Relaxed structures from a DFT study of Ti on Si's site next to interstitial H in SiC (P63mc); 4H polytype

They can include metastable forms, forms that only their symmetry keeps from distorting, and reference structures, such as a clean host or a free molecule. Many lattices were held, and may come from another functional. Learned potentials proposed many of the starting structures, and made any amorphous part.

A supercell with the defect (48 C, 1 H, 47 Si and 1 Ti atoms, charge -1), relaxed in r2SCAN:
97
Lattice="9.2337 5.3311 0 -9.2337 5.3311 0 0 5.3311 10.0772" pbc="T T T"
Si 0.001 0.004 0.003
Si 1.536 2.669 0.003
Si -3.072 5.33 0
Si 3.076 5.333 0.005
Si 1.538 8 0
Si 4.617 7.996 0.009
C -1.529 2.67 1.877
C 1.536 2.667 1.891
C -6.172 5.339 1.873
C -3.064 5.335 1.878
C 0.008 5.335 1.882
C 3.081 5.329 1.89
C 6.157 5.317 1.871
C -4.615 7.992 1.887
C -1.535 7.994 1.888
C 1.538 8 1.887
C 4.62 7.999 1.911
C -0.001 10.665 1.894
Si 0.001 1.78 2.535
Si -1.529 4.446 2.516
Si 1.542 4.442 2.526
Si 4.62 4.438 2.518
Si -4.621 4.477 2.498
Si -6.158 7.112 2.522
Si -3.072 7.108 2.531
Si 0.001 7.109 2.525
Si 3.066 7.1 2.535
Si 6.183 7.085 2.5
Si -1.537 9.768 2.522
Si 1.538 9.775 2.523
C 6.284 7.002 4.338
C 4.592 9.941 4.335
C 1.536 4.43 4.417
C -1.507 4.457 4.391
C -6.169 7.13 4.416
C -3.067 7.112 4.422
C -0.013 7.109 4.418
C 2.98 7.05 4.388
C -4.617 9.766 4.413
C -1.524 9.751 4.417
C 1.536 9.774 4.415
C 0.007 12.444 4.423
Si 0.006 5.335 5.031
Si 3.069 5.326 5.035
Si -7.702 8 5.04
Si -4.612 7.99 5.036
Si -1.54 7.987 5.041
Si 1.532 7.991 5.037
Ti 4.695 8.044 5.011
Si -3.062 10.633 5.031
Si -0.003 10.67 5.036
Si 3.062 10.69 5.03
Si -3.074 5.299 5.053
Si 7.669 8.015 5.052
H 6.099 8.858 5.654
C -0.003 5.33 6.926
C -4.62 7.999 6.928
C -1.538 8 6.931
C 1.528 7.996 6.928
C -6.163 10.652 6.929
C -3.079 10.66 6.927
C 0.002 10.659 6.927
C 3.077 10.662 6.927
C -1.507 13.311 6.949
C 1.542 13.327 6.931
C 6.157 10.697 6.952
C 4.578 7.973 7.056
Si 6.147 8.879 7.503
Si -1.54 6.227 7.563
Si 1.534 6.22 7.553
Si -6.158 8.883 7.557
Si -3.08 8.884 7.557
Si -0.002 8.886 7.554
Si 3.063 8.882 7.574
Si -4.629 11.539 7.573
Si -1.534 11.551 7.558
Si 1.538 11.553 7.556
Si 4.617 11.557 7.562
Si 0.003 14.214 7.563
C 1.537 6.225 9.449
C 0 8.891 9.449
C 6.164 8.887 9.442
C -1.534 6.223 9.457
C -6.156 8.885 9.456
C -3.078 8.883 9.455
C 3.066 8.894 9.47
C -4.617 11.536 9.468
C -1.538 11.551 9.452
C 1.539 11.556 9.452
C 4.614 11.553 9.46
C 0.003 14.223 9.458
Si -1.533 7.999 10.072
Si 4.625 7.999 10.064
Si 6.159 10.649 10.063
Si -6.162 10.664 10.074
Si 0.003 10.666 10.074
Si -1.543 13.333 10.071

A supercell with the defect (48 C, 1 H, 47 Si and 1 Ti atoms, charge -1), relaxed in HSE06:
97
Lattice="9.2337 5.3311 0 -9.2337 5.3311 0 0 5.3311 10.0772" pbc="T T T"
Si 0.001 0.004 0.002
Si 1.536 2.669 0.003
Si -3.072 5.33 0
Si 3.076 5.333 0.005
Si 1.538 8 0
Si 4.617 7.996 0.008
C -1.529 2.67 1.877
C 1.536 2.667 1.892
C -6.173 5.339 1.873
C -3.065 5.335 1.879
C 0.008 5.334 1.883
C 3.081 5.329 1.89
C 6.157 5.317 1.871
C -4.615 7.992 1.887
C -1.535 7.994 1.888
C 1.538 8 1.888
C 4.62 7.999 1.91
C -0.001 10.665 1.894
Si 0.001 1.78 2.535
Si -1.529 4.446 2.517
Si 1.542 4.443 2.526
Si 4.62 4.438 2.518
Si -4.621 4.477 2.498
Si -6.158 7.112 2.521
Si -3.072 7.108 2.531
Si 0.001 7.109 2.525
Si 3.066 7.101 2.534
Si 6.183 7.085 2.499
Si -1.537 9.768 2.522
Si 1.538 9.775 2.523
C 6.282 7.004 4.34
C 4.592 9.938 4.337
C 1.536 4.43 4.417
C -1.508 4.456 4.393
C -6.169 7.131 4.416
C -3.066 7.113 4.422
C -0.012 7.108 4.418
C 2.984 7.053 4.389
C -4.617 9.766 4.414
C -1.524 9.751 4.417
C 1.535 9.774 4.416
C 0.009 12.444 4.423
Si 0.006 5.335 5.031
Si 3.069 5.326 5.035
Si -7.702 8 5.04
Si -4.612 7.99 5.035
Si -1.539 7.987 5.04
Si 1.531 7.991 5.037
Ti 4.698 8.045 5.013
Si -3.062 10.633 5.03
Si -0.003 10.67 5.035
Si 3.062 10.69 5.03
Si -3.074 5.304 5.051
Si 7.673 8.012 5.05
H 6.093 8.855 5.651
C -0.003 5.33 6.926
C -4.62 7.999 6.928
C -1.538 8 6.931
C 1.528 7.996 6.928
C -6.163 10.652 6.929
C -3.079 10.66 6.927
C 0.002 10.659 6.927
C 3.076 10.662 6.927
C -1.51 13.312 6.948
C 1.542 13.327 6.932
C 6.157 10.695 6.951
C 4.579 7.974 7.055
Si 6.147 8.879 7.508
Si -1.54 6.227 7.562
Si 1.534 6.22 7.553
Si -6.158 8.883 7.557
Si -3.08 8.884 7.557
Si -0.003 8.886 7.554
Si 3.062 8.882 7.575
Si -4.629 11.539 7.574
Si -1.535 11.551 7.558
Si 1.538 11.553 7.556
Si 4.616 11.557 7.562
Si 0.003 14.214 7.562
C 1.537 6.226 9.449
C 0 8.891 9.449
C 6.165 8.887 9.443
C -1.534 6.223 9.456
C -6.156 8.885 9.456
C -3.078 8.883 9.455
C 3.066 8.894 9.47
C -4.617 11.536 9.468
C -1.538 11.551 9.452
C 1.539 11.556 9.452
C 4.614 11.553 9.459
C 0.003 14.223 9.458
Si -1.533 7.999 10.072
Si 4.624 7.999 10.063
Si 6.159 10.65 10.063
Si -6.162 10.664 10.073
Si 0.003 10.666 10.074
Si -1.542 13.333 10.071

A supercell with the defect (48 C, 1 H, 47 Si and 1 Ti atoms, charge -1), relaxed in PBEsol:
97
Lattice="9.2337 5.3311 0 -9.2337 5.3311 0 0 5.3311 10.0772" pbc="T T T"
Si 0.002 0.004 0.004
Si 1.537 2.669 0.003
Si -3.071 5.33 -0.001
Si 3.077 5.333 0.005
Si 1.539 8 0
Si 4.618 7.996 0.008
C -1.53 2.67 1.878
C 1.536 2.667 1.892
C -6.173 5.339 1.873
C -3.064 5.335 1.879
C 0.009 5.335 1.883
C 3.081 5.329 1.89
C 6.157 5.317 1.871
C -4.615 7.991 1.886
C -1.535 7.994 1.888
C 1.538 8 1.889
C 4.62 8 1.91
C -0.001 10.665 1.895
Si 0.001 1.78 2.536
Si -1.528 4.446 2.517
Si 1.542 4.443 2.526
Si 4.62 4.438 2.519
Si -4.62 4.476 2.497
Si -6.157 7.111 2.522
Si -3.072 7.108 2.532
Si 0.001 7.109 2.526
Si 3.067 7.101 2.534
Si 6.182 7.087 2.499
Si -1.538 9.769 2.523
Si 1.538 9.775 2.524
C 6.28 7.006 4.341
C 4.594 9.936 4.337
C 1.537 4.43 4.417
C -1.506 4.457 4.393
C -6.169 7.128 4.416
C -3.066 7.111 4.423
C -0.012 7.109 4.418
C 2.982 7.052 4.39
C -4.617 9.764 4.414
C -1.525 9.753 4.417
C 1.534 9.774 4.416
C 0.006 12.445 4.424
Si 0.007 5.336 5.033
Si 3.07 5.324 5.037
Si -7.702 7.999 5.041
Si -4.612 7.988 5.036
Si -1.54 7.988 5.042
Si 1.531 7.994 5.039
Ti 4.687 8.04 5.002
Si -3.065 10.634 5.033
Si -0.004 10.671 5.036
Si 3.061 10.687 5.033
Si -3.072 5.301 5.053
Si 7.672 8.015 5.053
H 6.097 8.858 5.653
C -0.003 5.33 6.927
C -4.62 7.998 6.928
C -1.538 8 6.932
C 1.528 7.996 6.928
C -6.164 10.651 6.929
C -3.079 10.659 6.928
C 0.001 10.659 6.927
C 3.076 10.662 6.928
C -1.509 13.312 6.949
C 1.541 13.327 6.932
C 4.579 7.973 7.045
C 6.158 10.695 6.952
Si 6.147 8.879 7.505
Si -1.539 6.227 7.563
Si 1.535 6.221 7.553
Si -6.158 8.882 7.557
Si -3.08 8.883 7.557
Si -0.003 8.887 7.554
Si 3.062 8.882 7.571
Si -4.629 11.538 7.569
Si -1.535 11.55 7.558
Si 1.537 11.553 7.557
Si 4.616 11.557 7.562
Si 0.003 14.215 7.563
C 1.537 6.226 9.449
C 0.001 8.891 9.449
C 6.165 8.887 9.44
C -1.534 6.223 9.457
C -6.156 8.885 9.456
C -3.078 8.883 9.454
C 3.067 8.894 9.468
C -4.616 11.536 9.466
C -1.538 11.552 9.452
C 1.539 11.556 9.452
C 4.614 11.553 9.459
C 0.004 14.223 9.458
Si -1.533 7.999 10.072
Si 4.625 7.999 10.062
Si 6.159 10.65 10.062
Si -6.162 10.664 10.072
Si 0.003 10.666 10.074
Si -1.542 13.333 10.071

A supercell with the defect (48 C, 1 H, 47 Si and 1 Ti atoms, charge -1), relaxed in RPBE:
97
Lattice="9.2337 5.3311 0 -9.2337 5.3311 0 0 5.3311 10.0772" pbc="T T T"
Si 0.002 0.004 0.003
Si 1.536 2.669 0.003
Si -3.071 5.33 -0.001
Si 3.076 5.334 0.005
Si 1.538 8 0
Si 4.617 7.996 0.009
C -1.529 2.671 1.877
C 1.536 2.667 1.892
C -6.173 5.339 1.873
C -3.063 5.335 1.878
C 0.009 5.335 1.882
C 3.081 5.329 1.89
C 6.157 5.317 1.87
C -4.615 7.991 1.886
C -1.536 7.994 1.888
C 1.538 8 1.888
C 4.62 7.999 1.911
C -0.002 10.665 1.895
Si 0.001 1.78 2.536
Si -1.528 4.446 2.517
Si 1.542 4.443 2.526
Si 4.62 4.438 2.518
Si -4.62 4.477 2.496
Si -6.158 7.112 2.522
Si -3.073 7.108 2.532
Si 0.001 7.109 2.526
Si 3.066 7.101 2.534
Si 6.183 7.086 2.498
Si -1.538 9.768 2.522
Si 1.538 9.775 2.523
C 6.284 7.003 4.339
C 4.593 9.941 4.335
C 1.536 4.429 4.417
C -1.506 4.457 4.392
C 2.978 7.049 4.388
C -6.17 7.13 4.416
C -3.067 7.11 4.423
C -0.013 7.109 4.418
C -4.617 9.765 4.413
C -1.524 9.751 4.417
C 1.535 9.774 4.416
C 0.006 12.445 4.424
Si 0.007 5.336 5.032
Si 3.069 5.324 5.036
Si -7.703 7.999 5.041
Si -4.612 7.989 5.036
Si -1.54 7.987 5.041
Si 1.53 7.993 5.038
Ti 4.688 8.04 5.006
Si -3.064 10.632 5.032
Si -0.004 10.67 5.036
Si 3.061 10.689 5.032
Si -3.072 5.301 5.054
Si 7.672 8.015 5.053
H 6.102 8.86 5.656
C -0.003 5.33 6.926
C -4.62 7.999 6.928
C -1.538 8 6.932
C 1.528 7.996 6.928
C -6.163 10.652 6.929
C -3.079 10.659 6.927
C 0.002 10.659 6.927
C 3.077 10.662 6.928
C -1.507 13.311 6.95
C 1.542 13.327 6.932
C 6.158 10.697 6.953
C 4.578 7.973 7.054
Si 6.148 8.88 7.505
Si -1.539 6.228 7.563
Si 1.535 6.221 7.553
Si -6.158 8.882 7.557
Si -3.08 8.883 7.557
Si -0.003 8.887 7.554
Si 3.061 8.883 7.573
Si -4.629 11.537 7.572
Si -1.535 11.55 7.558
Si 1.538 11.553 7.556
Si 4.616 11.557 7.562
Si 0.004 14.215 7.564
C 1.537 6.226 9.448
C 0.001 8.891 9.449
C 6.165 8.887 9.439
C -1.534 6.223 9.457
C -6.156 8.885 9.456
C -3.078 8.883 9.454
C 3.066 8.894 9.469
C -4.616 11.535 9.467
C -1.538 11.551 9.452
C 1.539 11.556 9.452
C 4.613 11.553 9.459
C 0.004 14.223 9.458
Si -1.533 7.999 10.071
Si 4.625 7.999 10.061
Si 6.159 10.65 10.062
Si -6.162 10.663 10.072
Si 0.003 10.666 10.073
Si -1.542 13.333 10.071
